Relaxed surfaces of Ba2Sr4Fe4PbO10Cl6 (P4/mmm)

Miller indices refer to the conventional cell with roughly a = 5.7 Å, c = 15.7 Å. A slab's termination, or an adsorbate's site, needn't be the most stable one. Unless it was free, the lattice is the bulk crystal's, which may come from another functional.

A (001) slab (2 Ba, 6 Cl, 4 Fe, 10 O, 1 Pb and 4 Sr atoms), relaxed in r2SCAN+U with the first 12 atoms held:
27
Lattice="5.6432 0 0 0 5.6432 0 0 0 28.5282" pbc="T T F"
Sr 2.822 0 11.962
Sr 0 2.822 11.962
O 1.407 1.407 13.533
O 4.237 1.407 13.533
O 1.407 4.237 13.533
O 4.237 4.237 13.533
Fe 0 0 13.824
Fe 2.822 2.822 13.801
O 0 0 15.728
Ba 2.822 0 15.728
Ba 0 2.822 15.728
O 2.822 2.822 15.728
Pb 0 0 8.083
Cl 2.822 0 8.545
Cl 0 2.822 8.545
Cl 0 0 10.812
Cl 2.822 2.822 10.944
Fe 0 0 17.644
Fe 2.822 2.822 17.642
O 1.41 1.41 17.92
O 4.233 1.41 17.92
O 1.41 4.233 17.92
O 4.233 4.233 17.92
Sr 2.822 0 19.484
Sr 0 2.822 19.484
Cl 0 0 20.664
Cl 2.822 2.822 20.665
